Computed properties of CoNi4Pd3 (Cmmm)

This crystal was modelled from Ni5Ag3 (Cmmm; itself a constructed crystal) by replacing 20% of the Ni by Co in an ordered pattern, then replacing Ag by Pd.

How was it computed?
The geometry is from r2SCAN (our DFT code, 500 eV cutoff) under symmetry constraints. Values from the hybrid HSE06 (our DFT code) follow a separate relaxation.

Computing times, on virtual CPUs of a shared AMD EPYC server
Method | k-points | One run
r2SCAN (our DFT code) | 7×7×10 | 3.1 min on 1 CPU
r2SCAN+rVV10 (our DFT code) | 7×7×10 | 96 s on 2 CPUs
HSE06 (our DFT code) | 6×6×8 | 4.6 min on 12 CPUs
RPA@PBEsol (VASP) | n/a | not given
PBEsol+DMFT (w2dynamics) | 10×8×8 | not given
One run is the wall time to compute the 8-atom cell from scratch, at fixed geometry with those k-points, plus any analysis of its bands, orbitals and charges, which differs between methods. The RPA's time for a cell covers about twenty starts of its program, on the primitive cell and several k-meshes, which count as one run. DMFT's k-points and times are for primitive cells, which can have fewer atoms, and one run covers its bands and all the iterations of its loop.

r2SCAN tends to overstate a metal's moments. HSE06 tends to make a metal's bands too wide and its moments too large, so a GGA is often nearer to measurement. The density of states is a broadened average over interpolated bands, and can be 20% or more from the value at the Fermi level itself. Bulk CoNi4Pd3 was computed with parallel spins. At its relaxed geometry under PBEsol, one antiparallel start ends about 70 meV per magnetic atom higher, and no other order was tried.

Where are the atoms?
data_CoNi4Pd3
_symmetry_space_group_name_H-M 'Cmmm'
_symmetry_Int_Tables_number 65
_cell_length_a 7.141
_cell_length_b 7.492
_cell_length_c 3.705
_cell_angle_alpha 90
_cell_angle_beta 90
_cell_angle_gamma 90
loop_
_atom_site_label
_atom_site_fract_x
_atom_site_fract_y
_atom_site_fract_z
Co1 0 0 0
Ni1 0.25 0.25 0
Ni2 0.2458 0 0.5
Pd1 0 0.5 0
Pd2 0 0.242 0.5

What is known of its stability?
At 0 K, the machine-learned potential PET-OMat-S finds no imaginary vibration in a supercell of 64 atoms. In r2SCAN it is unstable against its elements. The RPA's numerical error is about 5 meV per atom in a crystal with a clear gap and 15 in one without (40 in a magnetic metal), or at times three times that, so it doesn't resolve smaller differences. Its formation energies count from magnetic elements whose own energies can be 0.1 to 0.2 eV per atom off. In RPA@PBEsol (VASP), at the r2SCAN geometry and so with some strain energy, this crystal's formation energy from the elements is −0.034 eV/atom.

What does the calculation predict?
Property | Method and value
Formation energy (eV/atom) | r2SCAN gives 0.033, HSE06 gives −0.248
Spin moment per atom (μB) | r2SCAN gives 0.78, HSE06 gives 0.87
Volume per atom (Å³) | r2SCAN gives 12.39, HSE06 gives 13.23
Density of states at E_F (states/eV per atom) | r2SCAN gives 1.01, HSE06 gives 0.30

It has no band gap in r2SCAN, and the states at the Fermi level are mainly Ni d. It has none in HSE06 either. PBEsol in the program VASP disagrees on the density of states at E_F, giving 1.32 states/eV per atom. LDA in our DFT code disagrees on the density of states at E_F, giving 1.31 states/eV per atom. The hybrid HISS in our DFT code has no result, as it relaxes the crystal to another structure. Dynamical mean-field theory (PBEsol+DMFT in w2dynamics; U = 7.3 eV and J = 0.88 eV on Co d; U = 8.5 eV and J = 0.93 eV on Ni d; U = 5.1 eV and J = 0.7 eV on Pd d) describes the paramagnet at 600 K. Such results depend on U and J. The paramagnet is a metal whose carriers scatter off the localised d electrons of Co, so no mass enhancement is given. It has unscreened d moments of up to 1.8 μB.